Relaxed structures from a DFT study of AlMe3 adsorbed on AlN(0001), with NH2 on three in four of the top Al atoms and NH3 on the rest

They can include metastable forms and reference structures, such as a clean host or a free molecule. Learned potentials proposed many of the starting structures, and made any amorphous part.

A slab (Al49C3H45N60), relaxed in r2SCAN+rVV10 with the first 57 atoms held:
157
Lattice="10.7517 0 0 -5.3759 9.3113 0 0 0 33" pbc="T T F"
H 1.787 0.009 5
H -0.886 1.552 5
H 1.786 3.095 5
H 7.163 3.113 5
H 4.49 4.656 5
H 1.787 6.216 5
H 7.163 6.199 5
H -0.885 7.759 5
H 1.787 9.303 5
N 7.169 0.002 6.022
N 4.48 1.552 6.023
N 9.854 1.552 6.022
N 1.793 3.106 6.022
N 7.169 3.103 6.022
N -0.896 4.656 6.023
N 4.478 4.656 6.022
N -3.583 6.209 6.023
N 1.793 6.206 6.022
N -0.897 7.76 6.023
N 4.48 7.759 6.023
N -3.583 9.31 6.023
Al 3.621 0.063 6.587
Al 0.896 1.552 6.617
Al 6.199 1.552 6.587
Al 3.62 3.041 6.587
Al -1.755 3.167 6.587
Al 0.823 4.656 6.587
Al 6.272 4.656 6.617
Al -1.755 6.144 6.587
Al 3.62 6.271 6.587
Al 0.896 7.76 6.617
Al 6.199 7.759 6.587
Al 3.621 9.248 6.587
N 3.584 0 8.482
N 8.96 0 8.482
N 0.896 1.552 8.482
N 6.272 1.552 8.482
N -1.792 3.104 8.482
N 3.584 3.104 8.482
N 0.896 4.656 8.482
N 6.272 4.656 8.482
N -1.792 6.207 8.482
N 3.584 6.207 8.482
N -4.48 7.759 8.482
N 0.896 7.759 8.482
Al 1.792 0 9.07
Al 7.168 0 9.07
Al -0.896 1.552 9.07
Al 4.48 1.552 9.07
Al 1.792 3.104 9.07
Al 7.168 3.104 9.07
Al -0.896 4.656 9.07
Al 4.48 4.656 9.07
Al -3.584 6.207 9.07
Al 1.792 6.207 9.07
Al -0.896 7.759 9.07
Al 4.48 7.759 9.07
N 1.79 0.006 10.946
N 7.163 6.204 10.945
N -0.888 7.759 10.947
N 1.791 9.307 10.95
N -0.891 1.547 10.951
N 4.481 1.554 10.958
N 1.79 3.102 10.953
N 7.163 3.106 10.95
N -0.894 4.655 10.951
N 4.481 4.655 10.952
N 1.792 6.211 10.955
N 4.478 7.76 10.96
Al 8.955 0.003 11.572
Al 6.278 1.548 11.562
Al 0.897 1.553 11.583
Al 3.579 3.108 11.571
Al 8.958 3.098 11.553
Al 0.9 4.657 11.567
Al 6.268 4.657 11.58
Al -1.796 6.21 11.551
Al 3.584 6.203 11.572
Al -4.473 7.763 11.558
Al 0.899 7.761 11.582
Al -1.794 9.306 11.554
N 6.278 1.54 13.449
N 8.958 3.099 13.424
N -1.797 6.21 13.423
N -4.468 7.769 13.433
N -1.791 9.304 13.428
N 8.947 0.001 13.462
N 0.898 1.555 13.463
N 3.578 3.101 13.459
N 0.894 4.662 13.453
N 6.266 4.659 13.457
N 3.59 6.203 13.459
N 0.903 7.765 13.465
Al 4.483 1.543 13.976
Al -0.909 4.655 13.977
Al 4.492 7.76 13.989
Al 1.802 0.009 14.071
Al 7.157 0.004 14.097
Al -0.897 1.56 14.073
Al 1.781 3.108 14.093
Al 7.172 3.107 14.062
Al 4.484 4.646 14.098
Al -3.584 6.209 14.062
Al 1.796 6.211 14.076
Al -0.894 7.753 14.052
N 1.911 0.121 15.926
N -0.845 1.502 15.926
N 4.477 1.494 15.912
N 1.653 3.18 15.934
N 7.212 3.198 15.893
N 4.51 4.524 15.943
N -1.006 4.671 15.909
N 1.905 6.321 15.914
N 7.08 6.251 15.919
N -0.849 7.656 15.889
N 4.673 7.794 15.915
N 1.944 9.237 16.037
H 8.288 0.253 16.12
H 5.549 7.264 16.146
H 2.039 8.197 16.084
H 3.58 1.043 16.195
H -0.036 2.051 16.221
H 6.323 3.563 16.233
H -1.905 4.216 16.174
H -0.987 5.656 16.221
H 4.773 8.776 16.217
H 1.118 0.599 16.339
H 5.248 0.95 16.297
H 4.548 2.448 16.277
H -0.23 4.143 16.311
H 7.065 5.318 16.319
H 0.01 7.922 16.348
H 1.766 4.088 16.365
H 3.676 4.218 16.423
H 2.682 5.849 16.356
H -2.873 6.689 16.365
H 3.901 7.398 16.443
H -1.553 8.153 16.417
H -3.431 8.552 16.427
H 9.148 1.902 16.463
H 7.37 2.378 16.463
H 2.028 2.473 16.55
H 5.012 5.172 16.535
H 1.118 6.308 16.547
Al 7.079 0.066 18.109
H -0.966 9.286 18.349
H 8.295 2.431 18.498
H 3.099 7.141 18.463
H 6.547 2.638 18.556
H -0.288 7.675 18.573
H 4.164 8.547 18.593
C 7.356 1.926 18.748
C -0.083 8.742 18.703
C 3.147 8.189 18.783
H 7.38 1.791 19.838
H -0.054 8.91 19.788
H 3.045 8.161 19.875

A slab (Al49C3H45N60), relaxed in r2SCAN+rVV10 with the first 57 atoms held:
157
Lattice="10.7517 0 0 -5.3759 9.3113 0 0 0 33" pbc="T T F"
H 1.787 0.009 5
H -0.886 1.552 5
H 1.786 3.095 5
H 7.163 3.113 5
H 4.49 4.656 5
H 1.787 6.216 5
H 7.163 6.199 5
H -0.885 7.759 5
H 1.787 9.303 5
N 7.169 0.002 6.022
N 4.48 1.552 6.023
N 9.854 1.552 6.022
N 1.793 3.106 6.022
N 7.169 3.103 6.022
N -0.896 4.656 6.023
N 4.478 4.656 6.022
N -3.583 6.209 6.023
N 1.793 6.206 6.022
N -0.897 7.76 6.023
N 4.48 7.759 6.023
N -3.583 9.31 6.023
Al 3.621 0.063 6.587
Al 0.896 1.552 6.617
Al 6.199 1.552 6.587
Al 3.62 3.041 6.587
Al -1.755 3.167 6.587
Al 0.823 4.656 6.587
Al 6.272 4.656 6.617
Al -1.755 6.144 6.587
Al 3.62 6.271 6.587
Al 0.896 7.76 6.617
Al 6.199 7.759 6.587
Al 3.621 9.248 6.587
N 3.584 0 8.482
N 8.96 0 8.482
N 0.896 1.552 8.482
N 6.272 1.552 8.482
N -1.792 3.104 8.482
N 3.584 3.104 8.482
N 0.896 4.656 8.482
N 6.272 4.656 8.482
N -1.792 6.207 8.482
N 3.584 6.207 8.482
N -4.48 7.759 8.482
N 0.896 7.759 8.482
Al 1.792 0 9.07
Al 7.168 0 9.07
Al -0.896 1.552 9.07
Al 4.48 1.552 9.07
Al 1.792 3.104 9.07
Al 7.168 3.104 9.07
Al -0.896 4.656 9.07
Al 4.48 4.656 9.07
Al -3.584 6.207 9.07
Al 1.792 6.207 9.07
Al -0.896 7.759 9.07
Al 4.48 7.759 9.07
N 1.79 0.008 10.946
N -0.892 1.553 10.95
N 4.483 4.654 10.949
N 7.165 6.203 10.945
N -0.891 7.758 10.949
N 4.481 1.552 10.953
N 1.788 3.101 10.956
N 7.17 3.109 10.953
N -0.897 4.654 10.959
N 1.789 6.211 10.95
N 4.478 7.76 10.96
N 1.792 9.306 10.95
Al 8.957 0.009 11.563
Al 0.893 1.551 11.583
Al 6.277 1.551 11.557
Al 3.583 3.105 11.563
Al 8.961 3.098 11.572
Al 0.898 4.66 11.568
Al 6.27 4.657 11.581
Al -1.797 6.212 11.559
Al 3.58 6.199 11.563
Al -4.471 7.762 11.552
Al 0.897 7.758 11.585
Al -1.794 9.307 11.558
N 6.277 1.548 13.431
N 3.582 3.098 13.446
N -1.803 6.212 13.436
N 3.584 6.199 13.445
N -4.468 7.767 13.425
N -1.797 9.306 13.435
N 8.962 0.013 13.45
N 0.888 1.55 13.466
N -1.783 3.091 13.464
N 0.894 4.667 13.453
N 6.267 4.659 13.458
N 0.898 7.758 13.465
Al 4.486 1.543 13.982
Al -0.902 4.665 13.994
Al 4.486 7.762 13.951
Al 1.791 0.004 14.073
Al 7.165 0.004 14.085
Al 9.859 1.538 14.101
Al 1.787 3.107 14.058
Al 7.162 3.102 14.065
Al 4.479 4.645 14.087
Al 1.799 6.215 14.095
Al 7.157 6.212 14.068
Al -0.897 7.759 14.067
N 7.076 0.003 15.929
N 1.835 0.081 15.925
N 4.516 1.462 15.917
N 1.632 3.167 15.885
N 7.178 3.216 15.905
N 4.473 4.501 15.928
N -1.022 4.796 15.932
N 1.875 6.303 15.94
N 7.016 6.261 15.922
N -0.89 7.67 15.925
N 4.527 7.729 15.861
N -0.9 1.711 16.043
H -0.049 2.313 16.091
H 9.085 2.382 16.139
H 5.369 7.181 16.142
H 5.361 0.922 16.19
H 3.661 0.983 16.241
H 6.286 3.623 16.191
H -1.928 4.388 16.218
H -0.999 5.817 16.167
H 3.674 7.286 16.213
H 4.58 2.403 16.31
H 1.646 4.084 16.308
H 7.007 5.333 16.333
H -0.077 8.139 16.315
H 1.871 8.376 16.285
H 4.59 8.64 16.311
H 1.215 0.744 16.369
H 3.627 4.15 16.356
H -0.277 4.317 16.431
H -2.99 6.736 16.415
H -1.674 8.148 16.357
H -3.693 8.531 16.434
H 7.681 0.602 16.474
H 7.274 2.417 16.514
H 2.02 2.514 16.549
H 2.53 5.734 16.455
H 1.057 6.463 16.512
H 4.904 5.169 16.552
Al 9.847 1.332 18.102
H 5.602 8.218 18.365
H 7.197 1.508 18.47
H 0.619 3.471 18.534
H 3.843 8.081 18.481
H 1.609 2.012 18.591
H 7.945 3.099 18.617
C 4.691 8.748 18.66
C 8.112 2.028 18.773
C 0.61 2.409 18.806
H 4.755 8.854 19.752
H 8.172 1.887 19.86
H 0.517 2.383 19.899

A slab (Al49C3H45N60), relaxed in r2SCAN+rVV10 with the first 57 atoms held:
157
Lattice="10.7517 0 0 -5.3759 9.3113 0 0 0 33" pbc="T T F"
H 1.787 0.009 5
H -0.886 1.552 5
H 1.786 3.095 5
H 7.163 3.113 5
H 4.49 4.656 5
H 1.787 6.216 5
H 7.163 6.199 5
H -0.885 7.759 5
H 1.787 9.303 5
N 7.169 0.002 6.022
N 4.48 1.552 6.023
N 9.854 1.552 6.022
N 1.793 3.106 6.022
N 7.169 3.103 6.022
N -0.896 4.656 6.023
N 4.478 4.656 6.022
N -3.583 6.209 6.023
N 1.793 6.206 6.022
N -0.897 7.76 6.023
N 4.48 7.759 6.023
N -3.583 9.31 6.023
Al 3.621 0.063 6.587
Al 0.896 1.552 6.617
Al 6.199 1.552 6.587
Al 3.62 3.041 6.587
Al -1.755 3.167 6.587
Al 0.823 4.656 6.587
Al 6.272 4.656 6.617
Al -1.755 6.144 6.587
Al 3.62 6.271 6.587
Al 0.896 7.76 6.617
Al 6.199 7.759 6.587
Al 3.621 9.248 6.587
N 3.584 0 8.482
N 8.96 0 8.482
N 0.896 1.552 8.482
N 6.272 1.552 8.482
N -1.792 3.104 8.482
N 3.584 3.104 8.482
N 0.896 4.656 8.482
N 6.272 4.656 8.482
N -1.792 6.207 8.482
N 3.584 6.207 8.482
N -4.48 7.759 8.482
N 0.896 7.759 8.482
Al 1.792 0 9.07
Al 7.168 0 9.07
Al -0.896 1.552 9.07
Al 4.48 1.552 9.07
Al 1.792 3.104 9.07
Al 7.168 3.104 9.07
Al -0.896 4.656 9.07
Al 4.48 4.656 9.07
Al -3.584 6.207 9.07
Al 1.792 6.207 9.07
Al -0.896 7.759 9.07
Al 4.48 7.759 9.07
N -0.892 1.549 10.947
N 1.787 3.103 10.948
N 7.167 3.108 10.948
N 7.165 6.202 10.949
N -0.891 7.758 10.947
N 1.794 0.006 10.95
N 4.478 1.552 10.96
N -0.896 4.657 10.96
N 4.483 4.653 10.951
N 1.793 6.214 10.95
N 4.48 7.758 10.955
N 1.787 9.308 10.953
Al 8.957 0.002 11.562
Al 0.895 1.554 11.58
Al 6.276 1.556 11.562
Al 3.575 3.108 11.566
Al 8.958 3.094 11.561
Al 0.904 4.661 11.562
Al 6.27 4.654 11.584
Al -1.797 6.215 11.558
Al 3.586 6.201 11.566
Al -4.474 7.762 11.555
Al 0.894 7.757 11.583
Al -1.79 9.303 11.565
N 6.273 1.565 13.441
N 3.564 3.103 13.448
N 8.964 3.093 13.44
N 0.903 4.675 13.442
N -1.799 6.218 13.443
N 3.594 6.199 13.449
N -4.471 7.767 13.429
N 3.576 9.307 13.442
N 0.895 1.555 13.456
N 6.269 4.653 13.463
N 0.886 7.755 13.466
N -1.78 9.292 13.454
Al -0.898 4.659 13.95
Al 4.479 1.554 13.974
Al 4.488 7.76 13.979
Al 1.794 0.005 14.063
Al 7.159 0.009 14.066
Al 9.857 1.54 14.087
Al 1.767 3.111 14.085
Al 7.177 3.109 14.087
Al 4.481 4.641 14.085
Al 1.808 6.222 14.081
Al 7.155 6.212 14.071
Al -0.894 7.737 14.085
N 6.995 0.033 15.892
N 1.867 0.15 15.908
N 9.85 1.377 15.924
N 4.41 1.607 15.908
N 1.564 3.194 15.918
N 7.277 3.206 15.93
N 4.515 4.482 15.929
N -0.97 4.649 15.864
N 7.025 6.222 15.913
N 1.917 6.373 15.915
N 4.583 7.757 15.908
N -0.888 7.86 16.037
H -1.88 4.235 16.134
H -0.026 8.448 16.084
H -1.647 8.543 16.132
H 1.03 0.644 16.21
H 3.497 1.214 16.205
H 4.503 2.598 16.184
H -0.204 4.054 16.207
H 5.406 7.176 16.177
H 4.718 8.726 16.225
H 5.165 1.069 16.33
H 7.129 5.281 16.285
H -0.896 5.558 16.314
H 3.714 7.385 16.295
H 7.076 0.868 16.45
H 9.012 1.038 16.374
H 7.879 2.579 16.444
H 1.723 4.081 16.375
H 3.657 4.292 16.426
H 2.578 5.793 16.411
H 1.923 8.544 16.43
H -0.435 2.048 16.518
H 1.844 2.449 16.539
H 6.429 3.375 16.456
H 5.082 5.115 16.478
H 1.115 6.495 16.518
H -3.098 6.791 16.463
H -3.489 8.648 16.509
Al -0.894 7.546 18.105
H 0.585 5.277 18.249
H -3.567 7.34 18.434
H 5.597 0.613 18.5
H -1.116 4.946 18.571
C -0.338 5.71 18.649
H 1.445 8.665 18.642
H -3.009 8.998 18.672
C -2.721 7.947 18.772
C 0.387 8.888 18.814
H -0.154 5.84 19.724
H -2.649 7.762 19.853
H 0.256 8.888 19.904

A slab (Al49C3H45N60), relaxed in r2SCAN+rVV10 with the first 57 atoms held:
157
Lattice="10.7517 0 0 -5.3759 9.3113 0 0 0 33" pbc="T T F"
H 1.787 0.009 5
H -0.886 1.552 5
H 1.786 3.095 5
H 7.163 3.113 5
H 4.49 4.656 5
H 1.787 6.216 5
H 7.163 6.199 5
H -0.885 7.759 5
H 1.787 9.303 5
N 7.169 0.002 6.022
N 4.48 1.552 6.023
N 9.854 1.552 6.022
N 1.793 3.106 6.022
N 7.169 3.103 6.022
N -0.896 4.656 6.023
N 4.478 4.656 6.022
N -3.583 6.209 6.023
N 1.793 6.206 6.022
N -0.897 7.76 6.023
N 4.48 7.759 6.023
N -3.583 9.31 6.023
Al 3.621 0.063 6.587
Al 0.896 1.552 6.617
Al 6.199 1.552 6.587
Al 3.62 3.041 6.587
Al -1.755 3.167 6.587
Al 0.823 4.656 6.587
Al 6.272 4.656 6.617
Al -1.755 6.144 6.587
Al 3.62 6.271 6.587
Al 0.896 7.76 6.617
Al 6.199 7.759 6.587
Al 3.621 9.248 6.587
N 3.584 0 8.482
N 8.96 0 8.482
N 0.896 1.552 8.482
N 6.272 1.552 8.482
N -1.792 3.104 8.482
N 3.584 3.104 8.482
N 0.896 4.656 8.482
N 6.272 4.656 8.482
N -1.792 6.207 8.482
N 3.584 6.207 8.482
N -4.48 7.759 8.482
N 0.896 7.759 8.482
Al 1.792 0 9.07
Al 7.168 0 9.07
Al -0.896 1.552 9.07
Al 4.48 1.552 9.07
Al 1.792 3.104 9.07
Al 7.168 3.104 9.07
Al -0.896 4.656 9.07
Al 4.48 4.656 9.07
Al -3.584 6.207 9.07
Al 1.792 6.207 9.07
Al -0.896 7.759 9.07
Al 4.48 7.759 9.07
N -0.891 1.548 10.947
N 1.787 3.103 10.948
N 7.167 3.108 10.948
N 7.165 6.202 10.949
N -0.891 7.758 10.947
N 1.795 0.006 10.95
N 4.478 1.552 10.96
N -0.896 4.657 10.96
N 4.483 4.652 10.951
N 1.794 6.214 10.95
N 4.48 7.758 10.955
N 1.787 9.307 10.953
Al 8.957 0.002 11.562
Al 0.895 1.554 11.58
Al 6.276 1.556 11.562
Al 3.575 3.108 11.566
Al 8.958 3.094 11.56
Al 0.905 4.661 11.562
Al 6.27 4.654 11.584
Al -1.797 6.215 11.558
Al 3.586 6.201 11.566
Al -4.474 7.762 11.556
Al 0.894 7.757 11.583
Al -1.79 9.303 11.566
N 6.274 1.565 13.441
N 3.564 3.102 13.449
N 8.965 3.093 13.439
N 0.903 4.674 13.442
N -1.799 6.218 13.443
N 3.595 6.199 13.449
N -4.47 7.766 13.429
N 3.576 9.307 13.442
N 0.896 1.555 13.456
N 6.27 4.653 13.463
N 0.886 7.755 13.466
N -1.779 9.291 13.454
Al -0.898 4.658 13.95
Al 4.48 1.554 13.974
Al 4.488 7.76 13.979
Al 1.794 0.004 14.063
Al 7.16 0.008 14.066
Al 9.858 1.54 14.087
Al 1.768 3.111 14.085
Al 7.177 3.109 14.087
Al 4.481 4.64 14.086
Al 1.808 6.222 14.081
Al 7.155 6.212 14.071
Al -0.894 7.737 14.085
N 6.995 0.034 15.892
N 1.868 0.15 15.908
N 9.85 1.377 15.924
N 4.411 1.606 15.908
N 1.565 3.195 15.918
N 7.278 3.206 15.93
N 4.516 4.482 15.93
N -0.969 4.648 15.863
N 7.026 6.223 15.913
N 1.919 6.372 15.915
N 4.584 7.758 15.909
N -0.887 7.859 16.037
H -1.879 4.234 16.134
H -0.025 8.447 16.084
H -1.646 8.541 16.134
H 1.03 0.645 16.211
H 3.497 1.214 16.205
H 4.505 2.597 16.185
H -0.203 4.054 16.206
H 5.406 7.176 16.177
H 4.718 8.726 16.224
H 5.166 1.067 16.329
H 7.131 5.283 16.286
H -0.896 5.557 16.313
H 3.714 7.386 16.296
H 7.076 0.87 16.448
H 9.012 1.038 16.375
H 7.879 2.58 16.443
H 1.723 4.082 16.374
H 3.658 4.29 16.427
H 2.582 5.793 16.409
H 1.923 8.546 16.432
H -0.435 2.048 16.518
H 1.845 2.45 16.54
H 6.43 3.376 16.456
H 5.083 5.115 16.478
H 1.118 6.492 16.521
H -3.097 6.793 16.462
H -3.488 8.649 16.511
Al -0.889 7.54 18.105
H 0.581 5.267 18.25
H -3.563 7.343 18.435
H 5.614 0.602 18.505
H -1.121 4.941 18.572
C -0.34 5.703 18.649
H 1.457 8.647 18.635
H -3 8.999 18.676
C -2.715 7.947 18.774
C 0.401 8.874 18.814
H -0.157 5.833 19.724
H -2.643 7.76 19.854
H 0.277 8.871 19.904
